Relaxed structures from a DFT study of Zn on Ga's site next to Zn on Ga's site in InGaZnO4 (P2/m); Ga and Zn ordered in rows

They can include metastable forms, forms that only their symmetry keeps from distorting, and reference structures, such as a clean host or a free molecule. Many lattices were held, and may come from another functional. Learned potentials proposed many of the starting structures, and made any amorphous part.

A supercell with the defect (22 Ga, 24 In, 96 O and 26 Zn atoms, charge +1, net moment 3 μB), relaxed in HSE06:
168
Lattice="-6.6269 -7.6318 8.5523 -6.6422 7.5823 -8.6074 -3.3892 -9.5682 -8.6349" pbc="T T T"
O -9.955 -1.992 -15.059
Ga -8.359 -2.918 -14.751
O -13.32 -5.786 -12.831
O -6.71 -5.787 -12.781
O -8.361 -2.903 -12.811
O -10.02 -5.78 -12.673
O -11.653 -2.918 -12.672
O -10 -0.066 -12.663
O -8.315 2.786 -12.656
In -11.68 -4.834 -11.683
In -8.365 -4.823 -11.697
In -6.696 -1.959 -11.661
In -10.009 -1.968 -11.638
In -8.35 0.887 -11.593
O -11.728 -6.766 -10.671
O -6.727 -3.877 -10.681
O -8.374 -6.718 -10.561
O -10.01 -3.877 -10.554
O -8.344 -1.045 -10.63
Zn -11.579 -6.704 -8.71
Zn -13.244 -3.807 -8.715
Zn -6.732 -3.828 -8.699
Zn -8.342 -1 -8.652
Ga -6.73 -9.602 -8.622
Ga -8.371 -6.734 -8.62
Zn -5.146 -6.659 -8.647
Ga -10.004 -3.867 -8.61
Ga -5.057 -0.963 -8.597
Ga -6.687 1.857 -8.574
Zn -6.652 7.443 -8.625
O -13.247 -7.852 -8.506
O -6.793 -7.726 -8.445
O -8.409 -4.852 -8.406
O -10.056 -1.994 -8.402
O -6.721 3.731 -8.388
O -9.948 -7.678 -8.317
O -11.606 -4.79 -8.325
O -5.02 -4.719 -8.334
O -6.631 -1.909 -8.278
O -8.284 0.936 -8.277
O -14.956 -6.733 -6.645
O -13.38 -9.582 -6.548
O -6.731 -9.596 -6.466
O -8.39 -6.748 -6.459
O -4.999 -6.641 -6.458
O -10.042 -3.897 -6.453
O -3.363 -3.89 -6.497
O -9.953 -9.554 -6.359
O -11.615 -6.704 -6.402
O -13.262 -3.85 -6.391
O -11.687 -1.045 -6.447
O -5.05 -1.007 -6.416
O -6.696 1.846 -6.424
O -8.339 4.701 -6.432
O -6.606 -3.809 -6.326
O -8.263 -0.961 -6.323
O -9.91 1.892 -6.312
O -4.913 4.762 -6.284
Ga -8.332 -10.521 -6.172
Ga -9.985 -7.674 -6.163
Ga -11.64 -4.817 -6.15
Zn -11.667 -10.547 -6.105
Zn -5.022 -10.509 -6.058
Zn -6.665 -7.656 -6.066
Zn -8.322 -4.812 -6.071
Ga -5.001 -4.798 -6.144
Zn -9.979 -1.957 -6.057
Ga -6.646 -1.931 -6.127
Ga -8.295 0.923 -6.126
Zn -13.334 -7.665 -6.044
Zn -3.347 -7.642 -6.004
Zn -3.343 -1.929 -6.043
Zn -4.991 0.928 -6.023
Zn -6.641 3.784 -6.03
O -8.342 -10.519 -4.222
O -10.011 -7.664 -4.227
O -11.658 -4.831 -4.222
O -4.989 -4.803 -4.206
O -13.3 -1.98 -4.213
O -6.657 -1.942 -4.186
O -8.301 0.915 -4.181
O -10.013 -13.383 -4.112
O -11.655 -10.523 -4.12
O -13.312 -7.664 -4.102
O -6.644 -7.639 -4.081
O -8.301 -4.796 -4.087
O -9.95 -1.94 -4.073
O -3.314 -1.932 -4.063
O -11.606 0.897 -4.082
O -4.965 0.942 -4.04
In -8.352 -12.432 -3.161
In -11.68 -12.448 -3.12
In -10.005 -9.565 -3.131
In -6.685 -9.556 -3.088
In -11.654 -6.723 -3.089
In -8.328 -6.71 -3.096
In -13.301 -3.881 -3.092
In -9.974 -3.865 -3.092
In -6.654 -3.853 -3.088
In -3.347 -3.837 -3.052
In -11.633 -1.016 -3.089
In -8.298 -1 -3.08
In -4.99 -0.983 -3.067
In -9.959 1.866 -3.124
In -5.011 -6.7 -3.035
In -1.678 -0.974 -3.034
In -6.638 1.871 -3.047
In -3.323 1.884 -3.02
O -11.688 -14.359 -2.093
O -6.735 -11.493 -2.069
O -8.365 -8.629 -2.101
O -10.005 -5.781 -2.096
O -11.651 -2.939 -2.1
O -5.024 -2.899 -2.067
O -6.669 -0.047 -2.059
O -8.326 -14.317 -2.041
O -9.998 -11.466 -2
O -11.658 -8.627 -1.99
O -13.302 -5.778 -1.97
O -6.662 -5.748 -1.952
O -3.378 -5.722 -2.024
O -8.308 -2.911 -1.959
O -9.949 -0.04 -1.958
O -5.039 -8.617 -1.923
O -1.679 -2.888 -1.931
O -3.332 -0.03 -1.932
Zn -8.345 -14.332 -0.084
Ga -10.12 -11.375 -0.09
Zn -8.332 -8.592 -0.118
Zn -9.972 -5.771 -0.108
Zn -11.62 -2.97 -0.117
Zn -4.992 -2.888 -0.087
Ga -9.931 -0.2 -0.051
Zn -6.623 -0.043 -0.08
O -10.066 -15.338 0.03
Ga -5.021 -8.596 0.009
Ga -6.67 -5.763 -0.007
Zn -3.349 -5.73 -0.048
Ga -8.303 -2.949 -0.021
Ga -1.696 -2.894 0.017
O -8.427 -12.269 0.1
O -10.07 -9.538 0.164
O -11.7 -6.732 0.165
O -5.059 -6.723 0.21
O -6.693 -3.889 0.205
O -8.313 -1.077 0.196
O -1.754 -1.028 0.188
O -6.631 -9.495 0.309
O -8.269 -6.674 0.289
O -9.909 -3.844 0.291
O -3.295 -3.799 0.337
O -11.537 -1.043 0.257
O -4.932 -0.961 0.326
O -6.697 -5.772 2.161
O -8.346 -2.917 2.161
O -8.26 -8.567 2.257
O -9.901 -5.723 2.258
O -4.916 -2.837 2.3
Ga -6.652 -9.538 2.456
Ga -8.293 -6.689 2.467
Zn -4.989 -6.685 2.539
Ga -9.935 -3.846 2.462
Zn -6.635 -3.833 2.533
Ga -3.298 -3.801 2.465
Zn -8.31 -12.444 2.561
O -8.297 -6.697 4.412
In -6.632 -5.734 5.521
O -6.65 -7.659 6.535
